Relaxed crystal structures

Mn2Rh4SnGe (R-3m), relaxed in r2SCAN:
{"group": "R-3m", "cell": {"a": 4.348, "c": 21.293}, "sites": [["Mn", "6c", 0, 0, 0.2503], ["Rh", "6c", 0, 0, 0.1209], ["Rh", "6c", 0, 0, 0.3719], ["Ge", "3a", 0, 0, 0], ["Sn", "3b", 0, 0, 0.5]]}

MnFe3Rh4 (R-3m), relaxed in r2SCAN:
{"group": "R-3m", "cell": {"a": 4.256, "c": 20.833}, "sites": [["Fe", "6c", 0, 0, 0.2509], ["Rh", "6c", 0, 0, 0.1268], ["Rh", "6c", 0, 0, 0.3768], ["Mn", "3a", 0, 0, 0], ["Fe", "3b", 0, 0, 0.5]]}

Mn2Cu4InSn (R-3m), relaxed in r2SCAN:
{"group": "R-3m", "cell": {"a": 4.373, "c": 21.396}, "sites": [["Mn", "6c", 0, 0, 0.2508], ["Cu", "6c", 0, 0, 0.1248], ["Cu", "6c", 0, 0, 0.3749], ["In", "3a", 0, 0, 0], ["Sn", "3b", 0, 0, 0.5]]}

Mn2Cu4GaAl (R-3m), relaxed in r2SCAN:
{"group": "R-3m", "cell": {"a": 4.179, "c": 20.513}, "sites": [["Mn", "6c", 0, 0, 0.2506], ["Cu", "6c", 0, 0, 0.1249], ["Cu", "6c", 0, 0, 0.3749], ["Al", "3a", 0, 0, 0], ["Ga", "3b", 0, 0, 0.5]]}

Mn2Cu4InAl (R-3m), relaxed in r2SCAN:
{"group": "R-3m", "cell": {"a": 4.263, "c": 21.041}, "sites": [["Mn", "6c", 0, 0, 0.2511], ["Cu", "6c", 0, 0, 0.1197], ["Cu", "6c", 0, 0, 0.3714], ["Al", "3a", 0, 0, 0], ["In", "3b", 0, 0, 0.5]]}

MnPdCuSn (R-3m), relaxed in r2SCAN:
{"group": "R-3m", "cell": {"a": 4.458, "c": 21.877}, "sites": [["Sn", "6c", 0, 0, 0.2526], ["Pd", "6c", 0, 0, 0.1234], ["Cu", "6c", 0, 0, 0.3752], ["Mn", "3a", 0, 0, 0], ["Mn", "3b", 0, 0, 0.5]]}

MnFe6Rh (R-3m), relaxed in r2SCAN:
{"group": "R-3m", "cell": {"a": 4.135, "c": 20.367}, "sites": [["Fe", "6c", 0, 0, 0.2533], ["Fe", "6c", 0, 0, 0.1254], ["Fe", "6c", 0, 0, 0.3761], ["Mn", "3a", 0, 0, 0], ["Rh", "3b", 0, 0, 0.5]]}

MnFe7 (R-3m), relaxed in r2SCAN:
{"group": "R-3m", "cell": {"a": 4.093, "c": 20.07}, "sites": [["Fe", "6c", 0, 0, 0.2519], ["Fe", "6c", 0, 0, 0.1271], ["Fe", "6c", 0, 0, 0.3783], ["Mn", "3a", 0, 0, 0], ["Fe", "3b", 0, 0, 0.5]]}

Mn2Rh4SnSb (R-3m), relaxed in r2SCAN:
{"group": "R-3m", "cell": {"a": 4.432, "c": 21.711}, "sites": [["Mn", "6c", 0, 0, 0.2487], ["Rh", "6c", 0, 0, 0.124], ["Rh", "6c", 0, 0, 0.374], ["Sb", "3a", 0, 0, 0], ["Sn", "3b", 0, 0, 0.5]]}

MnRhIrSi (R-3m), relaxed in PBE:
{"group": "R-3m", "cell": {"a": 4.245, "c": 20.774}, "sites": [["Mn", "6c", 0, 0, 0.2488], ["Rh", "6c", 0, 0, 0.1245], ["Ir", "6c", 0, 0, 0.3746], ["Si", "3a", 0, 0, 0], ["Si", "3b", 0, 0, 0.5]]}

Mn2Pd4BiSb (R-3m), relaxed in PBE:
{"group": "R-3m", "cell": {"a": 4.615, "c": 22.869}, "sites": [["Mn", "6c", 0, 0, 0.2497], ["Pd", "6c", 0, 0, 0.1189], ["Pd", "6c", 0, 0, 0.3706], ["Sb", "3a", 0, 0, 0], ["Bi", "3b", 0, 0, 0.5]]}
